Relaxed structures from a DFT study of the etch step (*Si)2SiCl2 → the surface without it + SiCl2(g) (SiCl2 leaving; once the site has reacted with 1 Cl2) on Si(111), with one Cl on each top Si atom

They can include metastable forms and reference structures, such as a clean host or a free molecule. Learned potentials proposed many of the starting structures, and made any amorphous part.

A slab (Cl9H9Si53), relaxed in r2SCAN+rVV10 with the first 27 atoms held:
71
Lattice="11.531 0 0 -5.7655 9.9861 0 0 0 27.5" pbc="T T F"
H 1.921 1.11 6
H 5.765 1.11 6
H 9.609 1.11 6
H 0 4.439 6
H 3.843 4.439 6
H 7.687 4.439 6
H -1.922 7.767 6
H 1.921 7.767 6
H 5.765 7.767 6
Si 1.922 1.11 7.495
Si 5.765 1.11 7.495
Si 9.609 1.11 7.495
Si 0 4.438 7.495
Si 3.844 4.438 7.495
Si 7.687 4.438 7.495
Si -1.922 7.767 7.495
Si 1.922 7.767 7.495
Si 5.766 7.767 7.495
Si 0 0 8.28
Si 3.844 0 8.28
Si 7.687 0 8.28
Si -1.922 3.329 8.28
Si 1.922 3.329 8.28
Si 5.766 3.329 8.28
Si -3.844 6.657 8.28
Si 0 6.657 8.28
Si 3.844 6.657 8.28
Si 0.011 0.002 10.628
Si 7.702 0.008 10.63
Si -1.914 3.337 10.628
Si 1.923 3.329 10.616
Si 5.763 3.326 10.635
Si -0.006 6.674 10.615
Si 3.842 6.657 10.635
Si -1.91 9.971 10.615
Si 7.657 6.639 10.662
Si 0.006 2.222 11.412
Si 3.841 2.204 11.383
Si 7.697 2.23 11.415
Si -1.914 5.559 11.412
Si 1.91 5.551 11.383
Si -3.831 8.876 11.412
Si 0.019 8.886 11.421
Si 3.859 8.879 11.415
Si 5.72 5.52 11.509
Si 3.843 2.216 13.696
Si 1.918 5.548 13.696
Si 0.008 2.223 13.766
Si 7.715 2.253 13.77
Si -1.833 5.587 13.761
Si -3.763 8.934 13.761
Si 0.065 8.913 13.778
Si 3.887 8.882 13.77
Si 5.913 5.632 13.905
Si 9.62 1.115 14.542
Si 1.957 1.167 14.532
Si 5.77 1.182 14.525
Si 0.067 4.439 14.531
Si 1.988 7.734 14.526
Si -1.852 7.806 14.545
Si 7.822 4.463 14.564
Si 5.855 7.871 14.565
Cl 4.537 4.839 15.299
Cl 9.622 1.115 16.603
Cl 1.989 1.187 16.592
Cl 5.754 1.185 16.586
Cl 7.868 4.441 16.624
Cl 0.102 4.456 16.591
Cl 1.983 7.717 16.587
Cl -1.871 7.795 16.606
Cl 5.859 7.918 16.624

A slab (Cl9H9Si53), relaxed in r2SCAN+rVV10 with the first 27 atoms held:
71
Lattice="11.531 0 0 -5.7655 9.9861 0 0 0 27.5" pbc="T T F"
H 1.921 1.11 6
H 5.765 1.11 6
H 9.609 1.11 6
H 0 4.439 6
H 3.843 4.439 6
H 7.687 4.439 6
H -1.922 7.767 6
H 1.921 7.767 6
H 5.765 7.767 6
Si 1.922 1.11 7.495
Si 5.765 1.11 7.495
Si 9.609 1.11 7.495
Si 0 4.438 7.495
Si 3.844 4.438 7.495
Si 7.687 4.438 7.495
Si -1.922 7.767 7.495
Si 1.922 7.767 7.495
Si 5.766 7.767 7.495
Si 0 0 8.28
Si 3.844 0 8.28
Si 7.687 0 8.28
Si -1.922 3.329 8.28
Si 1.922 3.329 8.28
Si 5.766 3.329 8.28
Si -3.844 6.657 8.28
Si 0 6.657 8.28
Si 3.844 6.657 8.28
Si 7.7 0.007 10.631
Si -1.926 3.335 10.624
Si 1.899 3.316 10.593
Si 5.75 3.333 10.64
Si 3.842 6.642 10.639
Si 0.004 6.672 10.623
Si -5.762 9.98 10.624
Si -1.907 9.979 10.624
Si 7.657 6.639 10.666
Si -0.016 2.21 11.408
Si 3.813 2.225 11.383
Si 7.683 2.232 11.413
Si 1.914 5.519 11.383
Si -1.909 5.559 11.402
Si -3.827 8.881 11.403
Si 0.02 8.887 11.431
Si 3.855 8.866 11.412
Si 5.725 5.523 11.539
Si 3.682 2.513 13.691
Si 2.101 5.257 13.689
Si -1.763 5.61 13.743
Si -3.708 8.982 13.744
Si -0.074 2.175 13.763
Si 7.679 2.276 13.767
Si 3.89 8.836 13.765
Si 0.106 8.935 13.787
Si 6 5.679 13.947
Si 9.538 1.066 14.545
Si 1.93 1.217 14.507
Si 5.665 1.308 14.496
Si 0.099 4.39 14.503
Si 2.048 7.575 14.497
Si -1.81 7.829 14.534
Si 7.908 4.479 14.564
Si 5.912 7.934 14.564
Cl 4.733 4.943 15.47
Cl 9.564 1.08 16.605
Cl 1.98 1.217 16.569
Cl 5.685 1.272 16.56
Cl 0.13 4.436 16.565
Cl 7.987 4.434 16.622
Cl 2.029 7.613 16.56
Cl -1.847 7.807 16.595
Cl 5.91 8.02 16.622
